Relaxed structures: Pnma YF3(010) on Fmmm Rb2P3(111)

4 cells of YF3(010) on 2 of Rb2P3(111), with [001] along [10-1]; the film is strained by −0.6% and −4.6% in the plane and +2.2% along its normal. The learned potential PET-MAD placed the film on the substrate, for up to three pairs of terminations. DFT then relaxed up to 6 Å on each side of the interface, with the rest of the substrate held and the rest of the film rigid, and the same atoms of each slab alone.

The interface (144 F, 48 P, 32 Rb and 48 Y atoms), relaxed in r2SCAN+rVV10:
272
Lattice="3.0588 7.9866 0 -10.0643 7.9866 0 0 0 57.6" pbc="T T F"
P -0.081 0.914 6.857
P -3.584 8.901 6.857
Rb -6.836 10.027 6.865
Rb -0.275 10.027 6.865
Rb -1.487 6.059 7.168
Rb -4.99 14.045 7.168
P -0.123 2.894 7.671
P -4.804 7.362 7.715
P 1.757 7.362 7.715
P -3.626 10.881 7.671
P -1.357 3.353 9.388
P -6.112 7.828 9.366
P 0.449 7.828 9.366
P -4.86 11.339 9.388
Rb -4.637 4.693 10.064
Rb -8.14 12.68 10.064
P -6.122 9.805 10.231
P 0.439 9.805 10.231
Rb -9.445 8.649 10.25
Rb -2.884 8.649 10.25
P -3.125 6.284 12.845
Rb -6.363 7.463 12.84
Rb 0.199 7.463 12.84
P -6.627 14.27 12.845
Rb -1.11 3.385 13.028
Rb -4.613 11.372 13.028
P -4.391 4.736 13.635
P -7.893 12.723 13.635
P -9.686 8.242 13.725
P -3.125 8.242 13.725
P -5.656 5.173 15.317
P 0.905 5.173 15.317
P -4.391 8.679 15.407
P 2.171 8.679 15.407
Rb -7.671 10.03 16.014
Rb -1.11 10.03 16.014
Rb -2.418 5.952 16.202
P -5.657 7.131 16.197
P 0.905 7.131 16.197
Rb -5.921 13.939 16.202
P -2.681 3.601 18.817
Rb -5.919 4.78 18.811
Rb 0.643 4.78 18.811
P -6.184 11.587 18.817
Rb -0.666 0.702 19
Rb -4.169 8.689 19
P -7.449 10.039 19.607
P -0.888 10.039 19.607
P -2.681 5.559 19.697
P -6.184 13.545 19.697
P -8.715 10.477 21.288
P -2.154 10.477 21.288
P -3.947 5.996 21.378
P -7.449 13.983 21.378
Rb -7.227 7.347 21.985
Rb -0.666 7.347 21.985
Rb -1.974 3.269 22.174
P -5.213 4.449 22.168
P 1.349 4.449 22.168
Rb -5.477 11.256 22.174
P -5.845 8.904 24.74
P 0.801 8.959 24.791
Rb -9.022 10.109 24.782
Rb -2.468 10.089 24.755
Rb -7.244 14.038 24.94
Rb -3.785 6.038 24.97
P -0.525 7.413 25.515
P -2.396 2.96 25.638
P -5.708 10.84 25.648
P -7.031 7.364 25.663
P -7.054 11.381 27.237
P -1.701 7.786 27.3
P -8.39 7.898 27.255
P -3.596 3.341 27.406
Rb -0.252 4.711 27.737
Rb 1.529 8.682 27.971
Rb -3.933 12.667 28.04
P -1.879 9.779 28.071
Rb -5.07 8.539 28.154
P -8.138 9.817 28.249
F -7.003 6.866 30.166
F -5.484 11.258 30.22
F 0.066 1.008 30.292
F -1.325 5.11 30.265
F 1.727 5.064 30.287
F -3.991 6.955 30.253
F 0.217 8.981 30.367
F -2.521 11.647 30.525
Y -7.978 8.648 31.22
F -5.682 8.793 31.32
F -2.355 8.994 31.375
F -6.527 14.838 31.398
Y -2.186 6.742 31.538
Y -0.676 10.689 31.459
F -8.105 10.861 31.523
F -1.466 2.708 31.606
F -3.641 4.901 31.608
Y -5.581 6.109 31.62
F 0.1 6.674 31.628
Y -6.545 12.666 31.573
Y 0.151 4.263 31.658
Y -4.11 10.377 31.683
Y 1.712 8.248 31.756
F -4.304 12.72 31.836
F -7.197 7.155 32.788
F -9.65 9.029 32.845
F -1.454 5.133 32.941
F 1.794 5.101 32.928
F -3.989 7.123 32.855
F -0.007 9.103 32.929
F -2.382 11.036 32.944
F -5.834 11.056 32.921
F -1.701 7.461 33.74
F -3.183 3.425 33.789
F 0.1 3.422 33.774
F -5.656 5.453 33.793
F 1.657 7.465 33.838
F -7.438 9.382 33.832
F -4.178 9.451 33.769
F -5.973 13.453 33.755
Y -7.342 6.292 35.047
F -4.207 11.883 35.044
F -1.456 1.87 35.076
Y -1.544 4.266 35.09
F -3.353 5.568 35.098
F 0.058 5.892 35.082
F -9.163 7.547 35.122
Y -3.479 7.753 35.087
F -5.718 7.86 35.099
Y -0.032 8.28 35.105
F -1.852 9.55 35.129
Y -9.245 9.731 35.065
Y -5.828 10.257 35.098
F -7.638 11.554 35.102
Y -1.931 11.744 35.101
Y -7.741 13.737 35.124
F -3.2 3.391 36.388
F 0.113 3.453 36.394
F -5.684 5.45 36.394
F -1.671 7.384 36.388
F 1.642 7.447 36.394
F -7.468 9.381 36.388
F -4.155 9.443 36.394
F -5.938 13.374 36.388
F 0.292 1.116 37.282
F -1.499 5.043 37.279
F 1.821 5.109 37.282
F -7.296 7.04 37.279
F -3.976 7.106 37.282
F 0.031 9.037 37.279
F -5.766 11.033 37.279
F -2.446 11.099 37.282
F -1.445 2.616 38.581
Y 0.159 4.216 38.581
F -3.81 4.949 38.581
Y -5.637 6.213 38.581
F 0.084 6.609 38.581
Y -2.165 6.749 38.582
Y 1.689 8.209 38.581
F -5.712 8.606 38.581
Y -7.961 8.745 38.582
F -2.28 8.943 38.581
Y -4.108 10.206 38.581
Y -0.635 10.742 38.582
F -8.077 10.94 38.581
F -4.183 12.599 38.581
Y -6.432 12.739 38.582
F -6.548 14.933 38.581
F 0.29 1.113 39.883
F -1.497 5.046 39.886
F 1.82 5.106 39.883
F -7.294 7.043 39.886
F -3.977 7.103 39.883
F 0.032 9.04 39.886
F -5.765 11.036 39.886
F -2.447 11.096 39.883
F -3.201 3.392 40.774
F 0.115 3.455 40.77
F -5.682 5.452 40.77
F -1.672 7.386 40.774
F 1.644 7.448 40.77
F -7.469 9.382 40.774
F -4.153 9.445 40.77
F -5.939 13.376 40.774
F -1.464 1.889 42.074
Y -1.541 4.285 42.074
F -3.37 5.548 42.074
F 0.065 5.882 42.074
Y -7.338 6.282 42.074
F -9.167 7.544 42.074
Y -3.483 7.744 42.073
F -5.732 7.879 42.074
Y -0.012 8.278 42.074
F -1.84 9.541 42.074
Y -9.28 9.741 42.073
Y -5.809 10.275 42.074
F -7.637 11.538 42.074
Y -1.954 11.738 42.073
F -4.202 11.872 42.074
Y -7.751 13.734 42.073
F -3.2 3.391 43.373
F 0.113 3.453 43.379
F -5.684 5.45 43.379
F -1.671 7.384 43.373
F 1.642 7.447 43.379
F -7.468 9.381 43.373
F -4.155 9.443 43.379
F -5.938 13.374 43.373
F 0.292 1.116 44.266
F -1.499 5.043 44.264
F 1.821 5.109 44.266
F -7.296 7.04 44.264
F -3.976 7.106 44.266
F 0.031 9.037 44.264
F -5.766 11.033 44.264
F -2.446 11.099 44.266
F -1.443 2.617 45.571
Y 0.16 4.225 45.576
F -3.813 4.946 45.557
Y -5.637 6.222 45.576
F 0.086 6.61 45.571
Y -2.172 6.746 45.573
Y 1.689 8.219 45.576
F -5.71 8.607 45.571
Y -7.969 8.742 45.573
F -2.284 8.939 45.557
Y -4.108 10.215 45.576
Y -0.643 10.739 45.573
F -8.081 10.936 45.557
F -4.181 12.6 45.571
Y -6.439 12.735 45.573
F -6.551 14.929 45.557
F 0.298 1.086 46.89
F -1.486 5.058 46.89
F 1.827 5.079 46.89
F -7.283 7.055 46.89
F -3.97 7.076 46.89
F 0.043 9.051 46.89
F -5.754 11.048 46.89
F -2.44 11.069 46.89
F -3.2 3.427 47.747
F 0.1 3.418 47.746
F -5.697 5.415 47.746
F -1.67 7.421 47.747
F 1.63 7.412 47.746
F -7.467 9.417 47.747
F -4.167 9.408 47.746
F -5.938 13.411 47.747
F -1.472 1.805 49.09
Y -1.554 4.21 49.077
F 0.057 5.799 49.09
Y -7.351 6.207 49.077
F -5.739 7.795 49.09
Y -3.443 7.791 49.09
Y -0.025 8.204 49.077
Y -9.24 9.788 49.09
Y -5.822 10.2 49.077
F -4.21 11.789 49.09
Y -1.913 11.785 49.09
Y -7.71 13.782 49.09
F -3.358 5.591 49.165
F -9.155 7.588 49.165
F -1.828 9.584 49.165
F -7.625 11.581 49.165
F -3.209 3.393 50.36
F -0.004 3.391 50.398
F -5.801 5.387 50.398
F -1.68 7.386 50.36
F 1.525 7.384 50.398
F -7.476 9.383 50.36
F -4.271 9.381 50.398
F -5.947 13.376 50.36

The strained slab of Pnma YF3(010) alone (144 F and 48 Y atoms), relaxed in r2SCAN+rVV10:
192
Lattice="3.0588 7.9866 0 -10.0643 7.9866 0 0 0 33.6" pbc="T T F"
F 0.127 1.158 6.79
F -1.551 5.166 6.753
F 1.657 5.152 6.79
F -4.14 7.147 6.79
F -7.349 7.162 6.754
F -0.021 9.159 6.753
F -2.61 11.143 6.791
F -5.818 11.157 6.753
F -3.991 4.954 7.98
F -2.463 8.947 7.977
F -8.259 10.944 7.978
F -6.73 14.937 7.98
F -1.604 2.755 8.055
Y 0.005 4.35 8.065
Y -5.791 6.346 8.065
Y -2.377 6.748 8.053
F -0.075 6.749 8.055
Y 1.535 8.343 8.065
Y -8.174 8.744 8.054
F -5.872 8.745 8.053
Y -4.262 10.34 8.065
Y -0.848 10.741 8.053
Y -6.645 12.738 8.054
F -4.342 12.738 8.056
F 0.121 1.126 9.395
F -1.647 5.135 9.395
F 1.651 5.118 9.395
F -7.443 7.131 9.395
F -4.147 7.116 9.395
F -0.118 9.127 9.394
F -5.915 11.124 9.394
F -2.616 11.108 9.395
F -3.372 3.47 10.242
F -0.059 3.49 10.244
F -5.856 5.486 10.244
F -1.844 7.465 10.242
F 1.47 7.483 10.244
F -7.64 9.461 10.242
F -4.327 9.48 10.244
F -6.111 13.454 10.242
Y 0.629 1.808 11.566
F -1.631 1.933 11.562
Y -1.709 4.317 11.56
F -3.526 5.604 11.573
Y 2.158 5.802 11.566
F -0.102 5.926 11.562
Y -7.505 6.314 11.56
F -9.322 7.6 11.574
Y -3.639 7.798 11.566
F -5.899 7.923 11.562
Y -0.179 8.31 11.56
F -1.996 9.597 11.574
Y -5.976 10.307 11.56
F -7.793 11.594 11.573
Y -2.109 11.791 11.566
F -4.369 11.916 11.562
F -3.364 3.44 12.861
F -0.051 3.503 12.867
F -5.848 5.499 12.867
F -1.835 7.434 12.861
F 1.478 7.496 12.867
F -7.632 9.43 12.861
F -4.319 9.493 12.867
F -6.102 13.424 12.861
F 0.128 1.165 13.754
F -1.663 5.093 13.752
F 1.657 5.159 13.754
F -7.46 7.09 13.752
F -4.14 7.155 13.754
F -0.133 9.086 13.752
F -5.93 11.083 13.752
F -2.61 11.149 13.754
F -1.609 2.665 15.053
Y -0.005 4.265 15.054
F -3.973 4.999 15.053
Y -5.801 6.262 15.054
F -0.079 6.658 15.053
Y -2.329 6.798 15.054
Y 1.525 8.259 15.054
F -5.876 8.655 15.053
Y -8.125 8.795 15.054
F -2.444 8.992 15.053
Y -4.272 10.255 15.054
Y -0.799 10.791 15.054
F -8.241 10.989 15.053
F -4.347 12.648 15.053
Y -6.596 12.788 15.054
F -6.712 14.982 15.053
F 0.127 1.162 16.355
F -1.661 5.096 16.358
F 1.656 5.155 16.355
F -7.458 7.092 16.358
F -4.141 7.152 16.355
F -0.132 9.089 16.358
F -5.929 11.085 16.358
F -2.611 11.145 16.355
F -3.365 3.442 17.246
F -0.049 3.504 17.242
F -5.846 5.501 17.242
F -1.836 7.435 17.246
F 1.48 7.498 17.242
F -7.633 9.432 17.246
F -4.316 9.494 17.242
F -6.103 13.425 17.246
Y 0.62 1.804 18.546
F -1.628 1.938 18.546
Y -1.705 4.335 18.547
F -3.534 5.597 18.547
Y 2.15 5.797 18.546
F -0.099 5.931 18.546
Y -7.502 6.331 18.547
F -9.331 7.594 18.547
Y -3.647 7.794 18.546
F -5.896 7.928 18.546
Y -0.176 8.328 18.547
F -2.004 9.59 18.547
Y -5.973 10.325 18.547
F -7.801 11.587 18.547
Y -2.118 11.787 18.546
F -4.366 11.921 18.546
F -3.364 3.44 19.846
F -1.835 7.434 19.846
F -7.632 9.43 19.846
F -6.102 13.424 19.846
F -0.051 3.503 19.851
F -5.848 5.499 19.851
F 1.478 7.496 19.851
F -4.319 9.493 19.851
F 0.128 1.165 20.739
F -1.663 5.093 20.736
F 1.657 5.159 20.739
F -7.46 7.09 20.736
F -4.14 7.155 20.739
F -0.133 9.086 20.736
F -5.93 11.083 20.736
F -2.61 11.149 20.739
F -1.607 2.666 22.043
Y -0.004 4.275 22.049
F -3.977 4.995 22.03
Y -5.801 6.271 22.049
F -0.077 6.66 22.043
Y -2.336 6.795 22.045
Y 1.525 8.268 22.049
F -5.874 8.656 22.043
Y -8.133 8.792 22.045
F -2.448 8.989 22.03
Y -4.271 10.265 22.049
Y -0.806 10.788 22.045
F -8.245 10.985 22.03
F -4.345 12.65 22.043
Y -6.603 12.785 22.045
F -6.715 14.978 22.03
F 0.134 1.135 23.363
F -1.65 5.107 23.362
F 1.663 5.128 23.363
F -7.447 7.104 23.362
F -4.134 7.125 23.363
F -0.121 9.101 23.362
F -5.917 11.097 23.362
F -2.604 11.118 23.363
F -3.363 3.477 24.22
F -0.064 3.468 24.218
F -5.86 5.464 24.218
F -1.834 7.47 24.22
F 1.466 7.461 24.218
F -7.631 9.467 24.22
F -4.331 9.458 24.218
F -6.101 13.46 24.22
Y -1.718 4.26 25.55
Y -7.515 6.257 25.55
Y -0.189 8.253 25.55
Y -5.986 10.25 25.55
F -1.636 1.855 25.562
Y 0.661 1.851 25.562
F -3.521 5.64 25.638
F -0.107 5.848 25.562
Y 2.19 5.844 25.562
F -9.318 7.637 25.638
F -5.903 7.845 25.562
Y -3.607 7.841 25.562
F -1.992 9.634 25.638
F -7.789 11.63 25.638
F -4.374 11.838 25.562
Y -2.077 11.834 25.562
F -3.373 3.442 26.832
F -1.843 7.435 26.832
F -7.64 9.432 26.832
F -6.111 13.425 26.832
F -0.168 3.44 26.871
F -5.965 5.437 26.871
F 1.362 7.433 26.871
F -4.435 9.43 26.871
